Relaxed crystal structures

Y2CBr2 (P-3m1), relaxed in HSE06+D3:
{"group": "P-3m1", "cell": {"a": 3.711, "c": 9.544}, "sites": [["Y", "2d", "1/3", "2/3", 0.1382], ["C", "1a", 0, 0, 0], ["Br", "2d", "1/3", "2/3", 0.6616]]}

Y2CI2 (P-3m1), relaxed in HSE06+D3:
{"group": "P-3m1", "cell": {"a": 3.804, "c": 10.211}, "sites": [["Y", "2d", "1/3", "2/3", 0.1271], ["C", "1a", 0, 0, 0], ["I", "2d", "1/3", "2/3", 0.6633]]}

YMgCCl (P-3m1), relaxed in HSE06+D3:
{"group": "P-3m1", "cell": {"a": 3.694, "c": 12.072}, "sites": [["Mg", "2d", "1/3", "2/3", 0.0654], ["C", "2d", "1/3", "2/3", 0.8672], ["Y", "2c", 0, 0, 0.2386], ["Cl", "2d", "1/3", "2/3", 0.3818]]}

YMgCI (P-3m1), relaxed in HSE06+D3:
{"group": "P-3m1", "cell": {"a": 3.789, "c": 13.265}, "sites": [["Mg", "2d", "1/3", "2/3", 0.0581], ["C", "2d", "1/3", "2/3", 0.8807], ["Y", "2c", 0, 0, 0.2127], ["I", "2d", "1/3", "2/3", 0.3748]]}

YZnCCl (P-3m1), relaxed in HSE06+D3:
{"group": "P-3m1", "cell": {"a": 3.623, "c": 11.87}, "sites": [["Zn", "2d", "1/3", "2/3", 0.0616], ["C", "2d", "1/3", "2/3", 0.8738], ["Y", "2c", 0, 0, 0.2312], ["Cl", "2d", "1/3", "2/3", 0.3793]]}

YBeCCl (Pmmn), relaxed in HSE06+D3:
{"group": "Pmmn", "origin": 2, "cell": {"a": 3.242, "b": 3.266, "c": 11.148}, "sites": [["Be", "2b", 0.25, 0.75, 0], ["C", "2a", 0.25, 0.25, 0.0926], ["Y", "2a", 0.25, 0.25, 0.8025], ["Cl", "2b", 0.25, 0.75, 0.3774]]}

Y2ThC2Br2 (R-3m), relaxed in HSE06+D3:
{"group": "R-3m", "cell": {"a": 3.733, "c": 37.791}, "sites": [["Th", "3a", 0, 0, 0], ["C", "6c", 0, 0, 0.3741], ["Y", "6c", 0, 0, 0.7426], ["Br", "6c", 0, 0, 0.126]]}

YScCCl2 (P3m1), relaxed in HSE06+D3:
{"group": "P3m1", "cell": {"a": 3.532, "c": 8.874}, "sites": [["C", "1a", 0, 0, 0], ["Y", "1b", "1/3", "2/3", 0.1515], ["Cl", "1c", "2/3", "1/3", 0.3529], ["Sc", "1c", "2/3", "1/3", 0.8641], ["Cl", "1b", "1/3", "2/3", 0.6835]]}

LaYCCl2 (P3m1), relaxed in HSE06+D3:
{"group": "P3m1", "cell": {"a": 3.809, "c": 9.11}, "sites": [["C", "1a", 0, 0, 0], ["Y", "1b", "1/3", "2/3", 0.1468], ["Cl", "1c", "2/3", "1/3", 0.3264], ["La", "1c", "2/3", "1/3", 0.8406], ["Cl", "1b", "1/3", "2/3", 0.6339]]}

YMgCBr (P-3m1), relaxed in HSE06+D3:
{"group": "P-3m1", "cell": {"a": 3.723, "c": 12.608}, "sites": [["Mg", "2d", "1/3", "2/3", 0.0622], ["C", "2d", "1/3", "2/3", 0.8734], ["Y", "2c", 0, 0, 0.227], ["Br", "2d", "1/3", "2/3", 0.3789]]}

YGaCCl2 (R3m), relaxed in rev-vdW-DF2:
{"group": "R3m", "cell": {"a": 3.56, "c": 26.937}, "sites": [["C", "3a", 0, 0, 0], ["Y", "3a", 0, 0, 0.3815], ["Cl", "3a", 0, 0, 0.7806], ["Ga", "3a", 0, 0, 0.6334], ["Cl", "3a", 0, 0, 0.5541]]}

LuYCBr2 (P3m1), relaxed in HSE06+D3:
{"group": "P3m1", "cell": {"a": 3.668, "c": 9.492}, "sites": [["C", "1a", 0, 0, 0], ["Y", "1b", "1/3", "2/3", 0.1393], ["Br", "1c", "2/3", "1/3", 0.3427], ["Lu", "1c", "2/3", "1/3", 0.8661], ["Br", "1b", "1/3", "2/3", 0.6684]]}
